Relaxed structures from a DFT study of Mg on Sn's site in free-standing monolayer 1T-SnS2

They can include metastable forms and reference structures, such as a clean host or a free molecule. Learned potentials proposed many of the starting structures, and made any amorphous part.

A slab (MgS72Sn35), relaxed in HSE06:
108
Lattice="21.9573 0 0 -10.9787 19.0156 0 0 0 19" pbc="T T F"
S 9.87 15.292 7.652
S 9.358 13.346 7.95
S 1.824 7.414 8.243
S 5.493 7.384 8.237
S 7.346 10.531 8.186
S 3.666 10.577 8.211
S 1.816 13.764 8.236
S 5.491 13.782 8.19
S 5.471 1.033 8.282
S 1.809 1.074 8.286
S 9.128 1.059 8.301
S 12.777 1.081 8.329
S 16.39 1.131 8.327
S 20.072 1.11 8.313
S 3.646 4.225 8.274
S 7.306 4.209 8.286
S 10.969 4.223 8.33
S 18.269 4.25 8.338
S -0.019 4.261 8.266
S -1.841 7.416 8.284
S 9.161 7.366 8.283
S 12.823 7.368 8.349
S 16.454 7.396 8.34
S 11.064 10.471 8.297
S 14.653 10.541 8.349
S -3.663 10.571 8.311
S -0.006 10.582 8.256
S -5.479 13.72 8.344
S -1.836 13.741 8.284
S -7.374 16.814 8.336
S -3.673 16.896 8.283
S -0.032 16.925 8.279
S 3.583 16.957 8.254
S 7.171 17.056 8.28
S 14.614 4.243 8.355
S 12.901 13.762 8.381
Sn 7.269 12.631 9.593
Sn 3.649 12.691 9.643
Sn 3.564 0.007 9.698
Sn 7.28 0.008 9.739
Sn 18.272 0.119 9.734
Sn 1.787 3.155 9.729
Sn 5.446 3.155 9.729
Sn -0.001 6.339 9.72
Sn 3.644 6.335 9.696
Sn 7.299 6.321 9.72
Sn -1.816 9.505 9.732
Sn 1.831 9.511 9.682
Sn 5.479 9.491 9.659
Sn 9.163 9.471 9.702
Sn 11.059 12.6 9.731
Sn 0.007 12.683 9.706
Sn -1.83 15.856 9.734
Sn 1.802 15.871 9.712
Sn 5.411 15.926 9.659
Sn 10.948 0.015 9.759
Sn 14.61 0.04 9.782
Sn -1.815 3.174 9.76
Sn 9.119 3.166 9.758
Sn 12.786 3.176 9.802
Sn 16.451 3.203 9.806
Sn -3.651 6.343 9.767
Sn 10.969 6.32 9.783
Sn 14.636 6.326 9.814
Sn -5.463 9.485 9.785
Sn 12.829 9.452 9.807
Sn -7.26 12.616 9.807
Sn -3.631 12.67 9.765
Sn -5.449 15.853 9.761
Sn 8.999 16.051 9.83
Mg -0.023 0.291 9.864
Sn -8.955 15.731 10.007
S 7.345 14.737 11.032
S 3.673 8.481 11.13
S 7.304 8.473 11.136
S 1.859 11.637 11.128
S 5.501 11.641 11.086
S 9.119 11.634 11.076
S 3.676 14.789 11.121
S 10.908 14.787 11.068
S -9.246 17.896 11.087
S 9.161 18.026 11.147
S 3.64 2.103 11.187
S 7.283 2.114 11.194
S 10.938 2.114 11.226
S -1.835 5.329 11.196
S 1.849 5.327 11.158
S 5.474 5.293 11.166
S 9.114 5.287 11.205
S 10.949 8.445 11.225
S -3.637 8.464 11.218
S 0.024 8.473 11.163
S -5.449 11.594 11.247
S -1.796 11.624 11.189
S 12.812 11.604 11.246
S -3.631 14.79 11.209
S 0.013 14.79 11.169
S -5.534 17.956 11.171
S -1.862 17.957 11.191
S 1.799 17.955 11.199
S 5.455 17.969 11.195
S 14.603 2.13 11.256
S 18.269 2.153 11.251
S -0.005 2.304 11.273
S 12.78 5.285 11.258
S 16.461 5.307 11.257
S 14.648 8.45 11.261
S -7.196 14.702 11.348

A slab (MgS72Sn35, charge -1, net moment 1 μB), relaxed in HSE06:
108
Lattice="21.9573 0 0 -10.9787 19.0156 0 0 0 19" pbc="T T F"
S 20.078 1.045 8.044
S 1.98 1.145 7.951
S 16.416 1.068 8.048
S 0 4.243 8.04
S 9.133 13.683 8.045
S -7.304 16.895 8.036
S 7.296 16.89 8.028
S 10.945 16.868 8.041
S 5.53 1.062 8.089
S 9.159 1.061 8.109
S 12.793 1.061 8.096
S 7.329 4.232 8.115
S 10.977 4.228 8.116
S 14.628 4.232 8.098
S 18.296 4.231 8.08
S 3.684 4.259 8.091
S -1.827 7.405 8.077
S 1.836 7.406 8.088
S 5.498 7.402 8.11
S 9.15 7.392 8.116
S 12.806 7.393 8.109
S 16.466 7.397 8.094
S 7.315 10.548 8.096
S -3.655 10.566 8.087
S 0.005 10.57 8.091
S 3.663 10.564 8.1
S 10.979 10.552 8.096
S 14.64 10.56 8.092
S -5.478 13.73 8.074
S -1.822 13.734 8.089
S 1.831 13.734 8.092
S 5.484 13.723 8.081
S 12.812 13.728 8.076
S -3.646 16.903 8.085
S 0.002 16.906 8.099
S 3.648 16.903 8.08
Mg 0.151 0.089 9.272
Sn 18.302 0.031 9.429
Sn 9.179 15.835 9.425
Sn 3.606 0.009 9.489
Sn 7.305 0.003 9.546
Sn 14.635 0.01 9.524
Sn -1.79 3.107 9.506
Sn 1.811 3.118 9.492
Sn 5.474 3.16 9.546
Sn 16.482 3.174 9.525
Sn -3.646 6.324 9.529
Sn 0.001 6.311 9.521
Sn 3.655 6.324 9.549
Sn -5.485 9.51 9.539
Sn -1.828 9.501 9.535
Sn 1.827 9.498 9.543
Sn -7.324 12.696 9.526
Sn -3.665 12.682 9.533
Sn -0.002 12.676 9.542
Sn 3.661 12.677 9.542
Sn 7.327 12.67 9.523
Sn 10.99 12.687 9.522
Sn -1.84 15.849 9.54
Sn 1.83 15.848 9.541
Sn -9.182 15.911 9.501
Sn -5.512 15.861 9.516
Sn 5.501 15.853 9.51
Sn 10.973 0.003 9.554
Sn 9.142 3.168 9.568
Sn 12.81 3.172 9.556
Sn 7.315 6.334 9.568
Sn 10.98 6.339 9.567
Sn 14.645 6.34 9.552
Sn 5.49 9.502 9.555
Sn 9.152 9.508 9.555
Sn 12.813 9.513 9.55
S -0.002 2.096 10.914
S 7.34 14.815 10.947
S -9.165 17.965 10.909
S 5.519 17.964 10.948
S 3.663 2.114 10.979
S 7.322 2.117 11.009
S 10.985 2.113 11.011
S 14.644 2.112 10.986
S 18.281 2.094 10.956
S -1.834 5.271 10.959
S 1.827 5.268 10.965
S 5.495 5.283 11.01
S 9.155 5.286 11.018
S 12.815 5.284 11.009
S 16.469 5.281 10.989
S -3.659 8.449 10.982
S -0.002 8.443 10.981
S 3.659 8.454 10.999
S 7.323 8.457 11.011
S 10.984 8.456 11.008
S 14.643 8.454 10.998
S -5.492 11.623 10.981
S -1.832 11.62 10.985
S 1.831 11.622 10.991
S 5.498 11.632 10.992
S 9.152 11.627 10.984
S 12.808 11.623 10.987
S -7.331 14.792 10.955
S -3.668 14.792 10.978
S 0.001 14.791 10.99
S 3.672 14.798 10.979
S 10.955 14.784 10.952
S 8.956 17.847 11.049
S -5.503 17.963 10.961
S -1.829 17.957 10.997
S 1.843 17.961 10.991

A slab (MgS72Sn35, charge -1, net moment 1 μB), relaxed in HSE06:
108
Lattice="21.9573 0 0 -10.9787 19.0156 0 0 0 19" pbc="T T F"
S 1.88 1.069 7.858
S 5.64 1.115 7.854
S 16.319 1.117 7.861
S 20.077 1.07 7.862
S 3.671 4.245 7.944
S -0.001 4.262 7.876
S 10.98 16.753 7.947
S 9.162 1.052 8.019
S 12.796 1.053 8.021
S 7.34 4.225 7.976
S 10.98 4.215 8.001
S 14.619 4.226 7.984
S 18.285 4.246 7.954
S -1.841 7.438 7.967
S 1.838 7.438 7.961
S 5.479 7.403 7.98
S 9.155 7.373 7.981
S 12.806 7.374 7.987
S 16.478 7.404 7.993
S 10.981 10.487 7.954
S -3.662 10.587 8.02
S -0.003 10.604 8.018
S 3.66 10.587 8.01
S 7.303 10.553 7.989
S 14.656 10.553 7.999
S 9.124 13.693 7.994
S 12.836 13.692 7.999
S -5.515 13.762 8.046
S 1.822 13.76 8.049
S 5.515 13.763 8.037
S -3.682 16.903 8.046
S 3.68 16.905 8.044
S -1.826 13.759 8.053
S -7.427 16.886 8.074
S -0.001 16.894 8.063
S 7.427 16.888 8.072
Sn 3.777 0.143 9.118
Sn 18.182 0.143 9.124
Mg 0.001 0.043 9.177
Sn -1.783 3.14 9.346
Sn 1.783 3.14 9.341
Sn 5.486 3.212 9.401
Sn 16.471 3.212 9.41
Sn -3.642 6.344 9.419
Sn 0 6.337 9.391
Sn 3.642 6.344 9.407
Sn 7.31 6.337 9.439
Sn 10.979 6.326 9.449
Sn 14.647 6.337 9.449
Sn 1.828 9.521 9.449
Sn 5.484 9.508 9.442
Sn 9.134 9.472 9.428
Sn 12.824 9.472 9.434
Sn 10.979 12.577 9.391
Sn 7.337 0.005 9.459
Sn 10.979 0.004 9.502
Sn 14.621 0.005 9.461
Sn 9.15 3.171 9.456
Sn 12.808 3.171 9.46
Sn -5.485 9.508 9.455
Sn -1.828 9.521 9.456
Sn -3.673 12.694 9.496
Sn 0 12.69 9.5
Sn 3.672 12.694 9.487
Sn 7.339 12.663 9.463
Sn 14.618 12.664 9.471
Sn 9.286 15.781 9.493
Sn 12.671 15.781 9.497
Sn -5.538 15.86 9.508
Sn -1.842 15.851 9.51
Sn 1.842 15.851 9.508
Sn 5.537 15.86 9.502
S 0.002 2.131 10.753
S 3.649 2.068 10.78
S 18.309 2.067 10.787
S -1.837 5.27 10.829
S 1.841 5.27 10.823
S -5.593 18.039 10.833
S 5.592 18.036 10.834
S 7.29 2.123 10.878
S 10.977 2.138 10.931
S 14.666 2.121 10.884
S 5.465 5.272 10.879
S 9.15 5.274 10.9
S 12.804 5.274 10.905
S 16.492 5.271 10.89
S 7.305 8.437 10.895
S 10.977 8.426 10.885
S 14.65 8.438 10.905
S -3.658 8.451 10.896
S 0.002 8.454 10.883
S 3.66 8.45 10.885
S 9.143 11.543 10.884
S 12.811 11.544 10.889
S -5.517 11.621 10.926
S -1.826 11.623 10.936
S 1.829 11.623 10.93
S 5.516 11.619 10.915
S 10.977 14.518 10.945
S -7.386 14.813 10.93
S 7.385 14.811 10.924
S -3.691 14.826 10.958
S 0.001 14.801 10.958
S 3.69 14.824 10.951
S -1.868 17.97 10.954
S 1.867 17.968 10.953
S -9.935 17.711 11.146
S 9.93 17.71 11.144

A slab (MgS72Sn35), relaxed in HSE06:
108
Lattice="21.9573 0 0 -10.9787 19.0156 0 0 0 19" pbc="T T F"
S 5.647 1.117 7.842
S 16.31 1.117 7.846
S 1.888 1.056 7.86
S 20.067 1.057 7.862
S 3.674 4.242 7.943
S 18.282 4.242 7.945
S -0.001 4.268 7.867
S 9.176 1.049 8.022
S 12.782 1.049 8.023
S 7.342 4.24 7.986
S 10.979 4.218 8.011
S 14.615 4.24 7.988
S -1.833 7.434 7.963
S 1.832 7.434 7.962
S 5.491 7.401 7.996
S 9.147 7.376 8.006
S 12.81 7.376 8.006
S 16.465 7.401 7.997
S 10.978 10.5 7.986
S -3.664 10.594 8.027
S 0 10.602 8.023
S 3.663 10.595 8.027
S 7.305 10.551 8.018
S 14.651 10.55 8.018
S 9.125 13.687 8.024
S 12.83 13.687 8.023
S 10.978 16.738 7.961
S -3.68 16.898 8.048
S 3.68 16.898 8.05
S -5.506 13.754 8.058
S -1.837 13.751 8.06
S 1.836 13.751 8.06
S 5.505 13.755 8.06
S -7.429 16.894 8.083
S 0 16.904 8.068
S 7.429 16.895 8.087
Sn 3.79 0.144 9.1
Sn 18.167 0.145 9.104
Mg -0.001 0.031 9.187
Sn -1.783 3.136 9.334
Sn 1.782 3.136 9.333
Sn 5.488 3.211 9.399
Sn 16.468 3.211 9.402
Sn -3.643 6.34 9.412
Sn 0 6.332 9.382
Sn 3.642 6.34 9.41
Sn 10.978 12.578 9.418
Sn 7.34 0.004 9.453
Sn 10.978 0.003 9.501
Sn 14.617 0.004 9.456
Sn 9.15 3.172 9.461
Sn 12.807 3.171 9.462
Sn 7.31 6.337 9.455
Sn 10.978 6.328 9.466
Sn 14.647 6.337 9.456
Sn -5.486 9.505 9.463
Sn -1.829 9.516 9.455
Sn 1.828 9.516 9.455
Sn 5.485 9.505 9.463
Sn 9.133 9.473 9.458
Sn 12.823 9.473 9.459
Sn -3.673 12.689 9.502
Sn 0 12.685 9.506
Sn 3.672 12.689 9.503
Sn 7.341 12.662 9.491
Sn 14.616 12.662 9.49
Sn -1.842 15.847 9.511
Sn 1.842 15.847 9.512
Sn 9.289 15.782 9.519
Sn 12.668 15.783 9.517
Sn -5.539 15.856 9.511
Sn 5.538 15.856 9.513
S 0 2.135 10.743
S 3.649 2.044 10.766
S 18.308 2.044 10.769
S -1.83 5.267 10.816
S 1.83 5.267 10.815
S -5.605 18.044 10.821
S 5.605 18.044 10.825
S 7.29 2.119 10.876
S 10.978 2.12 10.929
S 14.666 2.119 10.879
S 5.469 5.268 10.884
S 9.141 5.271 10.911
S 12.815 5.271 10.912
S 16.487 5.268 10.886
S -3.656 8.445 10.894
S 0 8.436 10.878
S 3.656 8.445 10.893
S 7.305 8.421 10.915
S 10.978 8.423 10.909
S 14.652 8.422 10.916
S 9.146 11.542 10.915
S 12.811 11.542 10.915
S -5.503 11.622 10.935
S -1.836 11.622 10.936
S 1.835 11.621 10.937
S 5.502 11.622 10.936
S -7.38 14.817 10.942
S 7.379 14.816 10.944
S -1.852 17.972 10.948
S 1.851 17.972 10.949
S 10.979 14.516 10.968
S -3.688 14.813 10.957
S -0.001 14.8 10.96
S 3.687 14.813 10.959
S -9.932 17.715 11.157
S 9.932 17.715 11.158

A slab (MgS72Sn35, charge -2), relaxed in HSE06:
108
Lattice="21.9573 0 0 -10.9787 19.0156 0 0 0 19" pbc="T T F"
S 1.886 1.087 8.035
S 20.08 1.088 8.025
S 0.004 4.245 8.019
S -1.829 7.407 8.028
S 1.834 7.405 8.031
S -3.661 10.569 8.037
S 0.001 10.571 8.025
S 3.664 10.566 8.034
S -5.483 13.733 8.046
S -1.828 13.736 8.031
S 1.829 13.735 8.024
S 5.486 13.73 8.032
S 10.984 16.846 8.037
S -7.302 16.895 8.036
S -3.653 16.902 8.046
S -0.001 16.907 8.037
S 3.654 16.901 8.028
S 7.308 16.895 8.019
S 5.503 1.057 8.073
S 9.152 1.061 8.064
S 12.803 1.062 8.053
S 16.457 1.057 8.053
S 3.668 4.238 8.067
S 7.322 4.229 8.076
S 10.978 4.23 8.074
S 14.636 4.231 8.063
S 18.295 4.239 8.054
S 5.497 7.399 8.06
S 9.151 7.398 8.077
S 12.808 7.4 8.075
S 16.463 7.402 8.054
S 7.323 10.561 8.06
S 10.981 10.566 8.076
S 14.638 10.565 8.065
S 9.146 13.726 8.067
S 12.818 13.727 8.075
Mg 0.001 0.002 9.501
Sn 3.577 0.003 9.508
Sn 7.298 0.002 9.509
Sn 10.98 0.002 9.499
Sn 14.663 0.003 9.489
Sn 18.383 0.003 9.49
Sn -1.786 3.099 9.492
Sn 1.79 3.1 9.499
Sn 5.462 3.155 9.519
Sn 9.142 3.168 9.522
Sn 12.819 3.168 9.513
Sn 16.498 3.155 9.501
Sn -3.647 6.321 9.49
Sn 0.002 6.308 9.479
Sn 3.65 6.322 9.498
Sn 7.313 6.336 9.521
Sn 10.981 6.341 9.525
Sn 14.648 6.336 9.513
Sn -5.488 9.51 9.499
Sn -1.827 9.501 9.476
Sn 1.831 9.501 9.476
Sn 5.491 9.511 9.498
Sn 9.152 9.521 9.521
Sn 12.81 9.521 9.523
Sn -7.329 12.7 9.51
Sn -3.666 12.685 9.486
Sn 0.002 12.68 9.473
Sn 3.67 12.686 9.476
Sn 7.332 12.7 9.499
Sn 10.98 12.713 9.519
Sn -9.189 15.922 9.511
Sn -5.516 15.865 9.499
Sn -1.837 15.853 9.485
Sn 1.841 15.854 9.475
Sn 5.52 15.866 9.48
Sn 9.193 15.923 9.5
S -1.836 5.295 10.925
S 1.836 5.296 10.931
S -3.656 8.457 10.934
S 0.001 8.456 10.922
S 3.66 8.46 10.937
S -5.481 11.618 10.945
S -1.825 11.622 10.924
S 1.831 11.624 10.92
S 5.485 11.622 10.938
S -7.313 14.781 10.947
S -3.653 14.79 10.936
S 0.005 14.791 10.923
S 3.66 14.792 10.922
S 7.314 14.783 10.932
S -5.476 17.964 10.945
S -1.821 17.959 10.945
S 1.83 17.959 10.934
S 5.479 17.964 10.925
S 3.674 2.126 10.98
S 7.329 2.12 10.97
S 10.983 2.114 10.961
S 14.634 2.118 10.953
S 18.283 2.125 10.964
S -0.001 2.177 10.965
S 5.497 5.291 10.966
S 9.154 5.287 10.973
S 12.81 5.285 10.967
S 16.464 5.288 10.953
S 7.318 8.456 10.963
S 10.98 8.451 10.973
S 14.643 8.452 10.962
S 9.148 11.616 10.966
S 12.81 11.614 10.971
S 10.978 14.776 10.981
S -9.098 17.933 10.976
S 9.097 17.935 10.964

A slab (MgS72Sn35, charge +2), relaxed in rev-vdW-DF2:
108
Lattice="22.0974 0 0 -11.0487 19.1369 0 0 0 19" pbc="T T F"
S 11.636 17.444 7.703
S 1.587 0.153 7.761
S 5.596 1.059 7.757
S 16.445 1.112 7.935
S 7.342 4.243 7.894
S 11.038 4.236 7.944
S 9.189 7.426 7.924
S 12.889 7.428 7.945
S 5.501 7.45 7.945
S 11.04 10.603 7.92
S 9.222 1.033 7.966
S 12.873 1.047 8.023
S 20.187 1.112 8.033
S 3.557 4.215 7.988
S 0.028 4.263 8.027
S 14.713 4.263 7.985
S 18.395 4.287 8.019
S -1.844 7.469 8.01
S 1.821 7.47 8.016
S 16.57 7.459 7.999
S -3.663 10.642 8.039
S 14.747 10.641 7.979
S 3.688 10.683 8.036
S 7.362 10.671 7.983
S 12.9 13.839 7.976
S -7.224 16.764 7.965
S -3.64 16.959 8.044
S 0.012 10.665 8.055
S -5.472 13.786 8.06
S -1.818 13.824 8.086
S 1.879 13.846 8.096
S 5.582 13.891 8.133
S 9.22 13.96 8.125
S 0.041 17.001 8.077
S 3.76 17.015 8.112
S 7.634 17.007 8.321
Sn -7.202 19.037 9.05
Sn 18.265 0.178 9.307
Sn 5.491 3.181 9.33
Sn 9.186 3.185 9.411
Sn 7.348 6.361 9.406
Sn 11.033 6.367 9.421
Sn 9.197 9.529 9.424
Sn 12.901 9.534 9.427
Sn 11.075 12.661 9.415
Sn -3.646 19.113 9.431
Sn 11.045 0.004 9.524
Sn 14.689 0.023 9.542
Mg -0.131 0.23 9.509
Sn -1.861 3.224 9.502
Sn 12.862 3.201 9.471
Sn 16.535 3.257 9.493
Sn -3.702 6.413 9.499
Sn -0.037 6.445 9.505
Sn 3.685 6.428 9.452
Sn 14.716 6.39 9.469
Sn -5.525 9.571 9.497
Sn -1.842 9.588 9.526
Sn 1.847 9.599 9.523
Sn 5.523 9.574 9.468
Sn -7.35 12.732 9.495
Sn -9.178 15.896 9.497
Sn -3.658 12.732 9.564
Sn 7.369 12.714 9.56
Sn 0.019 12.766 9.571
Sn 3.699 12.774 9.58
Sn -5.453 15.877 9.575
Sn -1.801 15.938 9.566
Sn 1.867 15.955 9.586
Sn 1.765 3.407 9.691
Sn 5.55 15.972 9.663
Sn 9.213 15.755 9.944
S 3.554 1.893 10.676
S 7.278 2.112 10.858
S 5.485 5.252 10.882
S 9.167 5.296 10.896
S 12.855 5.323 10.938
S 7.355 8.466 10.914
S 11.035 8.487 10.905
S 9.232 11.632 10.947
S 12.896 11.632 10.931
S -5.65 18.133 10.868
S 11.001 2.148 10.956
S 18.389 2.109 10.973
S -0.006 2.217 10.974
S 14.717 2.158 10.98
S 16.55 5.334 10.988
S -1.86 5.353 10.981
S -3.695 8.519 10.996
S 0.002 8.528 11.01
S 3.708 8.513 10.97
S 14.713 8.495 10.954
S -5.54 11.688 11.012
S -1.828 11.69 11.048
S 1.862 11.697 11.048
S 5.544 11.667 11.026
S 11.192 14.636 11.028
S -7.384 14.885 11.015
S -1.874 18.097 11.007
S 1.846 18.098 11.048
S 5.621 18.164 11.008
S 1.867 5.452 11.062
S -3.653 14.878 11.071
S 0.023 14.893 11.067
S 3.704 14.9 11.097
S 7.334 14.818 11.236
S 10.121 17.832 11.246
S -9.877 17.782 11.297

A slab (MgS72Sn35, charge +1, net moment 1 μB), relaxed in r2SCAN+rVV10:
108
Lattice="21.931 0 0 -10.9655 18.9928 0 0 0 19" pbc="T T F"
S 5.654 1.12 7.736
S 16.279 1.119 7.737
S 1.915 1.047 7.765
S 20.018 1.045 7.766
S 0 4.248 7.787
S 9.172 1.05 7.911
S 12.761 1.05 7.911
S 3.674 4.235 7.852
S 7.336 4.239 7.883
S 10.966 4.217 7.903
S 14.597 4.238 7.883
S 18.259 4.234 7.853
S -1.83 7.414 7.88
S 1.831 7.414 7.879
S 5.485 7.391 7.902
S 9.137 7.369 7.9
S 12.795 7.368 7.9
S 16.447 7.39 7.903
S 7.298 10.537 7.91
S 10.966 10.487 7.871
S 14.634 10.536 7.91
S -3.659 10.575 7.934
S 0 10.579 7.933
S 3.659 10.574 7.933
S -5.498 13.733 7.948
S 5.497 13.732 7.947
S 9.121 13.66 7.875
S 12.81 13.655 7.87
S 10.966 16.817 7.914
S -7.399 16.881 7.94
S -3.668 16.879 7.934
S 3.668 16.878 7.934
S 7.398 16.878 7.94
S -1.834 13.729 7.959
S 1.833 13.729 7.959
S 0 16.882 7.96
Mg 0.002 0.116 9.011
Sn 3.826 0.146 9.018
Sn 18.107 0.143 9.019
Sn -1.794 3.144 9.263
Sn 1.796 3.145 9.262
Sn 5.498 3.213 9.318
Sn 16.436 3.212 9.318
Sn -3.641 6.333 9.342
Sn 0.001 6.325 9.316
Sn 3.643 6.334 9.341
Sn 10.965 12.55 9.317
Sn 9.226 15.725 9.33
Sn 12.702 15.717 9.319
Sn 7.351 0.009 9.357
Sn 10.966 0.003 9.41
Sn 14.582 0.008 9.358
Sn 9.145 3.172 9.371
Sn 12.787 3.171 9.371
Sn 7.307 6.331 9.371
Sn 10.966 6.321 9.376
Sn 14.626 6.33 9.371
Sn -5.475 9.488 9.385
Sn -1.824 9.499 9.384
Sn 1.825 9.499 9.384
Sn 5.476 9.489 9.383
Sn 9.125 9.457 9.366
Sn 12.807 9.457 9.366
Sn 7.316 12.632 9.384
Sn 14.615 12.632 9.384
Sn -3.658 12.666 9.42
Sn 0 12.663 9.425
Sn 3.658 12.665 9.419
Sn -5.505 15.834 9.405
Sn -1.832 15.824 9.422
Sn 1.832 15.824 9.422
Sn 5.505 15.832 9.404
S 3.646 2.034 10.703
S 18.288 2.033 10.703
S 0.003 2.077 10.656
S -5.598 18.01 10.743
S 5.599 18.009 10.744
S 7.286 2.113 10.805
S 14.646 2.112 10.805
S -1.825 5.247 10.767
S 1.827 5.248 10.766
S 5.469 5.261 10.823
S 9.133 5.268 10.84
S 12.799 5.268 10.84
S 16.464 5.259 10.823
S -3.653 8.432 10.84
S 0 8.42 10.827
S 3.653 8.433 10.839
S 7.303 8.422 10.846
S 10.966 8.426 10.835
S 14.629 8.421 10.847
S 9.139 11.557 10.827
S 12.793 11.557 10.826
S 10.97 14.563 10.83
S -7.392 14.826 10.841
S 7.385 14.819 10.844
S 10.966 2.118 10.855
S -5.501 11.616 10.867
S -1.834 11.605 10.877
S 1.834 11.605 10.877
S 5.501 11.615 10.866
S -3.687 14.794 10.884
S 0 14.78 10.892
S 3.686 14.793 10.883
S -1.85 17.947 10.874
S 1.85 17.947 10.874
S -10.015 17.703 11.264
S 9.932 17.681 11.254

A slab (MgS72Sn35, charge +1, net moment 1 μB), relaxed in rev-vdW-DF2:
108
Lattice="22.0974 0 0 -11.0487 19.1369 0 0 0 19" pbc="T T F"
S 5.718 1.139 7.615
S 1.934 1.069 7.72
S 12.901 13.661 7.664
S -7.409 17.02 7.74
S 9.279 1.064 7.796
S 12.91 1.055 7.839
S 16.53 1.071 7.805
S 20.194 1.052 7.82
S 0.002 4.246 7.768
S 11.087 4.248 7.828
S 14.747 4.245 7.842
S 18.415 4.249 7.83
S 3.729 4.274 7.768
S 7.423 4.279 7.792
S -1.832 7.441 7.818
S 1.853 7.445 7.804
S 5.553 7.444 7.82
S 9.234 7.43 7.83
S 12.913 7.417 7.831
S 16.59 7.425 7.836
S -3.674 10.624 7.827
S 0.008 10.631 7.829
S 3.694 10.627 7.829
S 7.381 10.613 7.831
S 11.053 10.583 7.81
S 14.758 10.584 7.802
S -5.52 13.806 7.783
S -1.832 13.816 7.823
S 1.85 13.815 7.838
S 5.531 13.81 7.831
S 9.211 13.792 7.812
S -3.659 17.009 7.775
S 0.02 17.006 7.836
S 3.697 17.001 7.845
S 7.389 17 7.842
S 11.057 17.02 7.89
Sn 3.894 0.146 8.924
Mg 0.048 0.136 8.983
Sn 12.854 15.723 9.011
Sn 7.441 0.006 9.237
Sn 18.366 0.048 9.22
Sn 1.87 3.189 9.214
Sn 5.58 3.243 9.243
Sn -5.511 15.943 9.231
Sn -1.826 3.166 9.28
Sn 9.248 3.193 9.295
Sn 12.915 3.182 9.33
Sn 16.585 3.195 9.327
Sn -3.661 6.368 9.315
Sn 0.016 6.364 9.282
Sn 3.699 6.388 9.284
Sn 7.393 6.384 9.312
Sn 11.073 6.366 9.325
Sn 14.755 6.365 9.33
Sn -5.501 9.544 9.314
Sn 9.215 9.538 9.321
Sn 12.911 9.533 9.303
Sn -1.824 9.557 9.312
Sn 1.851 9.559 9.308
Sn 5.531 9.559 9.315
Sn -3.665 12.748 9.301
Sn 0.013 12.746 9.321
Sn 3.689 12.744 9.322
Sn 7.36 12.727 9.311
Sn 11.033 12.68 9.282
Sn 14.758 12.702 9.253
Sn -1.824 15.935 9.3
Sn 1.855 15.933 9.328
Sn 5.533 15.926 9.322
Sn 9.227 15.891 9.291
Sn 0.033 19.131 9.321
Sn 3.686 19.129 9.327
S 3.727 2.045 10.65
S -5.618 18.121 10.626
S 7.37 2.111 10.731
S 1.879 5.291 10.745
S 11.144 14.845 10.725
S -7.443 14.96 10.66
S 11.059 2.117 10.804
S 14.753 2.114 10.814
S 18.436 2.096 10.792
S 0.061 2.211 10.75
S -1.817 5.298 10.775
S 5.541 5.298 10.776
S 9.223 5.301 10.798
S 12.909 5.306 10.815
S 16.596 5.306 10.817
S -3.666 8.504 10.803
S 0.017 8.484 10.787
S 3.696 8.492 10.792
S 7.377 8.492 10.807
S 11.07 8.497 10.804
S 14.75 8.502 10.804
S -5.528 11.716 10.782
S -1.839 11.694 10.798
S 1.85 11.682 10.805
S 5.535 11.677 10.805
S 9.222 11.676 10.799
S 12.914 11.691 10.754
S 7.376 14.844 10.8
S -3.713 14.903 10.764
S -0.004 14.879 10.804
S 3.697 14.873 10.812
S -1.858 18.068 10.78
S 1.856 18.06 10.819
S 5.575 18.066 10.789
S 9.041 17.819 11.114
S 10.917 18.532 11.385
